Relaxed surfaces of Ag2HgSnTeS3 (Cm)

Miller indices refer to the conventional cell with roughly a = 8.6 Å, b = 8.4 Å, c = 7.4 Å, beta = 124.7°. A slab's termination, or an adsorbate's site, needn't be the most stable one. Unless it was free, the lattice is the bulk crystal's, which may come from another functional.

A (110) slab (16 Ag, 8 Hg, 24 S, 8 Sn and 8 Te atoms), relaxed in r2SCAN+rVV10 with the first 24 atoms held:
64
Lattice="7.3096 0 0 2.681 10.7674 0 0 0 35.5856" pbc="T T F"
S 2.238 4.259 14.418
S 7.234 9.643 14.418
Sn 4.538 3.91 15.147
Sn 9.533 9.293 15.147
S 0.653 0.558 15.809
S 5.648 5.942 15.809
Ag 3.141 0.249 15.985
Ag 8.136 5.632 15.985
S 4.39 2.263 16.937
S 2.075 7.646 16.937
Hg 6.817 1.828 17.793
Hg 4.503 7.211 17.793
Te 8.251 4.099 18.367
Te 5.937 9.482 18.367
Ag 3.505 3.148 19.121
Ag 8.5 8.531 19.121
S 6.762 0.062 19.714
S 4.447 5.446 19.714
Sn 6.747 5.096 20.443
Sn 4.433 10.48 20.443
S 2.862 1.745 21.105
S 7.858 7.129 21.105
Ag 5.35 1.435 21.282
Ag 3.036 6.819 21.282
Te 8.455 7.555 7.349
Te 3.667 1.965 7.547
Hg 5.452 10.37 8.228
S 7.411 3.256 8.839
Ag 2.957 6.439 8.896
Ag 5.918 1.343 9.161
S 4.929 8.282 9.239
Sn 2.243 2.864 9.805
Sn 7.376 7.989 9.761
S 3.565 4.771 10.534
Ag 6.071 4.288 10.631
S 8.352 10.098 10.573
Ag 3.539 9.855 10.758
S 2.17 1.143 11.549
S 7.245 6.401 11.61
Hg 4.568 0.648 12.519
Hg 2.343 6.038 12.523
Te 6.039 2.903 13.074
Te 3.777 8.31 13.104
Ag 1.317 1.94 13.802
Ag 6.366 7.303 13.793
S 4.263 8.848 22.249
S 6.518 3.493 22.265
Hg 1.599 2.97 23.051
Hg 6.704 8.436 23.051
Te 3.148 5.188 23.583
Te 8.169 10.68 23.71
Ag 3.382 9.624 24.527
Ag 5.607 4.291 24.572
S 6.714 6.621 24.928
S 1.608 1.231 25.007
Sn 3.95 1.15 25.682
Sn 1.654 5.95 25.758
Ag 7.556 2.861 26.34
Ag 5.595 8.333 26.275
S 3.032 7.974 26.473
S 5.109 2.969 26.635
Hg 8.476 9.25 27.108
S 1.405 4.636 27.63
S 6.422 10.289 27.585

A (11-1) slab (16 Ag, 8 Hg, 24 S, 8 Sn and 8 Te atoms), relaxed in r2SCAN+rVV10 with the first 22 atoms held:
64
Lattice="7.3096 0 0 -2.8912 10.8554 0 0 0 35.4139" pbc="T T F"
Te 3.728 5.122 14.544
Te -1.373 10.549 14.544
Sn 0.014 1.937 15.064
Sn 2.223 7.365 15.064
S 5.024 1.303 15.564
S -0.076 6.731 15.564
Ag 3.613 3.132 16.561
Ag -1.487 8.56 16.561
S 1.125 3.028 16.902
S 3.334 8.455 16.902
Hg -0.021 5.241 17.707
Hg 2.189 10.669 17.707
S 4.862 4.502 18.319
S -0.239 9.929 18.319
Ag 1.767 1.398 18.705
Ag 3.977 6.826 18.705
Te 6.514 0.871 19.797
Te 1.413 6.299 19.797
Sn 5.009 3.114 20.317
Sn -0.091 8.542 20.317
S 2.71 2.48 20.817
S 4.919 7.907 20.817
S 1.955 2.451 7.915
S 4.094 7.448 7.94
Hg -1.085 8.45 8.184
Te 5.717 3.886 8.631
Te 1.007 9.937 8.69
Ag 0.983 4.268 9.311
Ag 3.634 9.348 9.455
Sn 2.241 1.115 9.775
Sn 4.45 5.899 9.879
S 0.134 0.301 10.741
S 2.19 5.81 10.75
Ag 1.027 8.101 10.781
Ag 6.079 2.476 10.922
S -1.416 7.224 11.426
S 3.616 1.912 11.63
Hg 2.262 3.851 12.578
Hg 4.619 9.135 12.567
S -0.187 3.382 13.106
S 2.109 8.801 13.077
Ag 4.037 0.238 13.433
Ag -1.089 5.745 13.418
Ag 1.309 4.34 21.825
Ag 3.526 9.766 21.816
S 6.112 4.198 22.174
S 1.045 9.546 22.199
Hg 2.814 0.923 22.876
Hg 5.006 6.427 22.927
S 0.374 0.291 23.563
S 2.55 5.653 23.651
Ag -0.342 2.703 23.981
Ag 1.58 7.931 24.076
Te 4.291 2.022 24.946
Te -1.026 7.511 25.109
Sn 2.566 4.09 25.533
Sn -2.354 9.935 25.667
S 2.531 9.372 26.056
S 0.431 3.389 26.278
Ag -1.294 5.086 26.424
Ag 3.446 0.123 26.649
Hg 3.088 7.248 26.899
S 3.706 5.068 27.511
S -1.545 10.59 27.745

A (130) slab (10 Ag, 5 Hg, 15 S, 5 Sn and 5 Te atoms), relaxed in r2SCAN+rVV10 with the first 13 atoms held:
40
Lattice="7.3442 0 0 -0.2269 11.2315 0 0 0 26.5634" pbc="T T F"
Ag 7.064 10.542 11.158
Te 1.273 4.165 11.263
S 2.272 0.16 11.783
Sn 0.981 6.714 12.254
S 3.226 7.528 12.569
Ag 2.319 2.293 13.119
S 4.645 3.342 13.231
Hg 3.377 9.965 13.516
Ag 4.691 5.817 13.685
Te 6.017 10.671 13.79
S 7.017 6.666 14.31
Sn 5.952 1.989 14.78
S 0.854 2.802 15.096
S 0.929 5.705 7.252
Sn 6.487 4.063 7.635
S 2.427 1.654 8.006
Te 3.628 9.06 8.347
Ag 2.384 4.124 8.641
Ag 0.194 1.443 8.777
Hg 1.327 7.638 8.755
S 4.756 5.032 9.215
Sn 3.474 0.238 9.649
S 5.698 1.068 10.231
Ag 4.506 7.343 10.361
S 7.037 8.061 10.676
Hg 5.882 3.691 11.032
S 1.898 9.905 15.575
Ag 6.803 8.795 15.749
Hg 0.626 5.262 16.312
Te 3.366 6.006 16.267
Ag 2.015 1.058 16.518
S 4.716 1.96 16.901
Sn 3.11 8.589 17.204
Ag 5.151 4.453 17.558
S 5.348 9.297 17.803
Hg 6.559 0.662 17.944
Ag 6.474 7.228 18.28
S -0.083 5.01 18.649
S 1.588 9.021 19.125
Te 1.556 0.189 19.201

A (111) slab (8 Ag, 4 Hg, 12 S, 4 Sn and 4 Te atoms), relaxed in r2SCAN+rVV10 with the first 13 atoms held:
32
Lattice="5.8601 0 0 2.6692 10.6275 0 0 0 26.8618" pbc="T T F"
Sn 4.278 2.871 10.881
S 3.049 0.796 11.234
Ag 7.457 9.59 11.603
Te 5.571 7.499 11.936
Hg 7.091 5.293 12.542
S 5.732 3.082 12.826
Ag 1.23 0.923 12.968
S 2.632 9.587 13.894
Sn 4.06 7.677 14.228
S 2.831 5.602 14.58
Ag 4.57 3.768 14.95
Te 2.684 1.677 15.283
Hg 6.873 10.098 15.888
S 5.597 10.347 7.185
S 5.958 6.417 7.558
Sn 6.675 8.559 8.186
Te 5.499 2.472 8.44
Ag 6.996 4.686 8.987
Hg 1.569 0.67 9.094
Ag 4.393 6.769 9.486
S 2.764 8.802 9.51
S 2.971 4.885 10.579
S 5.601 7.831 16.115
Ag 1.627 6.014 16.798
S 5.793 3.911 17.117
Sn 1.178 1.845 17.592
Ag 3.798 7.853 17.758
S 2.709 10.313 17.892
Hg 3.874 4.544 18.551
Ag 4.104 0.786 18.95
Te 2.288 6.479 19.445
S 2.419 2.279 19.586

A (11-2) slab (8 Ag, 4 Hg, 12 S, 4 Sn and 4 Te atoms), relaxed in r2SCAN+rVV10 with the first 12 atoms held:
32
Lattice="5.8601 0 0 -2.5381 10.7314 0 0 0 27.5452" pbc="T T F"
Hg 1.448 2.767 11.439
S 3.067 4.814 11.665
Ag 2.032 6.956 12.476
S 3.194 9.186 12.584
Sn 4.278 0.348 13.074
Te -0.071 2.555 13.717
Ag 4.334 4.986 13.829
S 0.293 6.654 14.322
Hg -1.307 8.671 14.753
S 0.311 10.718 14.979
Ag 1.814 2.128 15.791
S 2.977 4.358 15.899
S 3.551 5.451 7.686
Hg 3.259 7.816 7.947
S -2.319 10.128 7.962
Ag 1.625 4.28 8.405
S -0.122 2.999 9.373
Ag 4.455 0.121 9.493
Sn -1.172 5.145 9.881
Te 0.367 7.359 10.167
Ag -1.47 9.475 10.31
S 2.826 0.591 11.138
Sn 1.51 6.232 16.37
Te 2.987 8.484 17.008
Ag 3.831 0.026 17.327
S -0.112 1.819 17.538
Hg 4.343 4.269 18.125
S 0.357 5.897 18.446
Ag -0.572 8.183 18.445
Sn 1.782 1.543 18.928
S 0.204 10.207 19.54
Te 2.926 3.511 20.335
